Relaxed structures: P63/mmc AuSn(10-10) on P6/mmm YGa2(10-11)

2 cells of AuSn(10-10) on 2 of YGa2(10-11), with [1-210] along [1-210]; the film is strained by −2.1% and −3.9% in the plane and +4.0% along its normal. The learned potential PET-MAD placed the film on the substrate, for up to three pairs of terminations. DFT then relaxed up to 6 Å on each side of the interface, with the rest of the substrate held and the rest of the film rigid, and the same atoms of each slab alone.

The interface (16 Au, 20 Ga, 16 Sn and 10 Y atoms), relaxed in r2SCAN+rVV10:
62
Lattice="4.1638 0 0 0 10.9363 0 0 0 40.96" pbc="T T F"
Ga 2.072 3.343 6.714
Ga 4.154 8.811 6.714
Y 4.153 1.321 7.113
Y 2.071 6.789 7.113
Ga 4.154 4.479 7.364
Ga 2.072 9.947 7.364
Ga 2.078 0.596 9.298
Ga 4.16 6.064 9.298
Y 2.082 3.807 9.8
Y 0 9.275 9.8
Ga 4.16 1.441 10.225
Ga 2.078 6.91 10.225
Ga 0 3.05 12.015
Ga 2.082 8.518 12.015
Y 2.082 0.712 12.466
Y 0 6.18 12.466
Ga 2.082 3.843 12.918
Ga 0 9.311 12.918
Ga 0.007 0.091 14.638
Ga 2.078 5.56 14.637
Y 0.005 3.015 15.057
Y 2.08 8.484 15.059
Ga 2.091 0.608 15.842
Ga 4.159 6.075 15.844
Ga 2.099 2.571 17.381
Ga 4.154 8.038 17.383
Ga 0.011 3.841 17.819
Ga 2.079 9.306 17.824
Y 0.037 0.428 18.185
Y 2.052 5.897 18.189
Sn 2.253 2.522 20.221
Au 4.089 4.69 20.159
Sn 3.998 7.989 20.224
Au 2.173 10.169 20.159
Au 0.228 1.018 21.31
Au 1.861 6.485 21.31
Sn 3.756 5.154 22.834
Sn 2.499 10.62 22.837
Sn 0.952 2.334 23.738
Sn 1.152 7.801 23.739
Au 3.005 3.714 25.125
Au 3.264 9.182 25.126
Au 3.089 0.999 25.292
Au 3.179 6.468 25.292
Sn 1.052 5.093 26.585
Sn 1.052 10.562 26.585
Sn 3.134 2.359 27.724
Sn 3.134 7.827 27.724
Au 1.052 0.992 29.106
Au 1.052 3.726 29.106
Au 1.052 6.46 29.106
Au 1.052 9.194 29.106
Sn 3.135 5.094 30.435
Sn 3.135 10.562 30.435
Sn 1.064 2.358 31.647
Sn 1.064 7.827 31.647
Au 3.147 1 32.941
Au 3.147 3.716 32.934
Au 3.147 6.468 32.941
Au 3.147 9.184 32.934
Sn 1.066 5.089 34.24
Sn 1.066 10.557 34.24

The strained slab of P63/mmc AuSn(10-10) alone (16 Au and 16 Sn atoms), relaxed in r2SCAN+rVV10:
32
Lattice="4.1638 0 0 0 10.9363 0 0 0 28" pbc="T T F"
Sn 3.205 2.331 7.008
Sn 3.206 7.798 7.008
Au 1.122 0.949 8.262
Au 1.124 3.704 8.265
Au 1.125 6.418 8.264
Au 1.123 9.171 8.266
Sn 3.203 5.061 9.524
Sn 3.201 10.528 9.523
Sn 1.06 2.326 10.758
Sn 1.061 7.794 10.76
Au 3.138 0.951 12.063
Au 3.138 3.702 12.062
Au 3.139 6.418 12.064
Au 3.14 9.171 12.062
Sn 1.052 5.061 13.427
Sn 1.052 10.529 13.427
Sn 3.134 2.326 14.566
Sn 3.134 7.794 14.566
Au 1.052 0.959 15.948
Au 1.052 3.693 15.948
Au 1.052 6.427 15.948
Au 1.052 9.162 15.948
Sn 3.135 5.061 17.277
Sn 3.135 10.529 17.277
Sn 1.065 2.326 18.489
Sn 1.065 7.794 18.489
Au 3.147 0.967 19.783
Au 3.147 3.683 19.776
Au 3.147 6.435 19.783
Au 3.147 9.151 19.776
Sn 1.066 5.056 21.082
Sn 1.066 10.524 21.082
